Relaxed crystal structures

Na2SrTiO4 (I-42m), relaxed in r2SCANh:
{"group": "I-42m", "cell": {"a": 5.74, "c": 6.792}, "sites": [["Na", "4d", 0, 0.5, 0.25], ["Sr", "2b", 0, 0, 0.5], ["Ti", "2a", 0, 0, 0], ["O", "8i", 0.1866, 0.1866, 0.1486]]}

K2SrTiO4 (I-4), relaxed in r2SCANh:
{"group": "I-4", "cell": {"a": 5.987, "c": 8.545}, "sites": [["K", "2b", 0, 0, 0.5], ["K", "2d", 0, 0.5, 0.75], ["Sr", "2c", 0, 0.5, 0.25], ["Ti", "2a", 0, 0, 0], ["O", "8g", 0.1646, 0.1983, 0.1135]]}

Na2SrTiO4 (I-4), relaxed in r2SCANh:
{"group": "I-4", "cell": {"a": 5.159, "c": 9.824}, "sites": [["Na", "2b", 0, 0, 0.5], ["Na", "2d", 0, 0.5, 0.75], ["Sr", "2c", 0, 0.5, 0.25], ["Ti", "2a", 0, 0, 0], ["O", "8g", 0.2124, 0.1977, 0.1057]]}

Sr2ZrTiO6 (Fm-3m), relaxed in r2SCANh:
{"group": "Fm-3m", "cell": {"a": 8.028}, "sites": [["Sr", "8c", 0.25, 0.25, 0.25], ["Ti", "4a", 0, 0, 0], ["Zr", "4b", 0.5, 0.5, 0.5], ["O", "24e", 0.2425, 0, 0]]}

Sr2HfTiO6 (Fm-3m), relaxed in r2SCANh:
{"group": "Fm-3m", "cell": {"a": 8.003}, "sites": [["Sr", "8c", 0.25, 0.25, 0.25], ["Ti", "4a", 0, 0, 0], ["Hf", "4b", 0.5, 0.5, 0.5], ["O", "24e", 0.2433, 0, 0]]}

Sr2TiSnO6 (Fm-3m), relaxed in r2SCANh:
{"group": "Fm-3m", "cell": {"a": 7.944}, "sites": [["Sr", "8c", 0.25, 0.25, 0.25], ["Ti", "4a", 0, 0, 0], ["Sn", "4b", 0.5, 0.5, 0.5], ["O", "24e", 0.2445, 0, 0]]}

Sr2PbTiO6 (I4/m), relaxed in r2SCANh:
{"group": "I4/m", "cell": {"a": 5.655, "c": 8.197}, "sites": [["Sr", "4d", 0, 0.5, 0.25], ["Ti", "2a", 0, 0, 0], ["Pb", "2b", 0, 0, 0.5], ["O", "4e", 0, 0, 0.2388], ["O", "8h", 0.1856, 0.2913, 0]]}

Sr2HfTiO6 (I4/m), relaxed in r2SCANh:
{"group": "I4/m", "cell": {"a": 5.616, "c": 8.053}, "sites": [["Sr", "4d", 0, 0.5, 0.25], ["Ti", "2a", 0, 0, 0], ["Hf", "2b", 0, 0, 0.5], ["O", "4e", 0, 0, 0.2436], ["O", "8h", 0.203, 0.2832, 0]]}

Sr2HfTiO6 (C2/m), relaxed in r2SCANh:
{"group": "I2/m", "cell": {"a": 5.667, "b": 5.641, "c": 7.95, "beta": 90.12}, "sites": [["Sr", "4i", 0.4963, 0, 0.2505], ["Ti", "2a", 0, 0, 0], ["Hf", "2c", 0.5, 0.5, 0], ["O", "4i", -0.0555, 0, 0.2431], ["O", "8j", 0.2429, 0.2438, 0.0292]]}

Sr2HfTiO6 (R-3), relaxed in r2SCANh:
{"group": "R-3", "cell": {"a": 5.656, "c": 13.769}, "sites": [["Sr", "6c", 0, 0, 0.2505], ["Hf", "3a", 0, 0, 0], ["Ti", "3b", 0, 0, 0.5], ["O", "18f", 0.0095, 0.4594, 0.248]]}
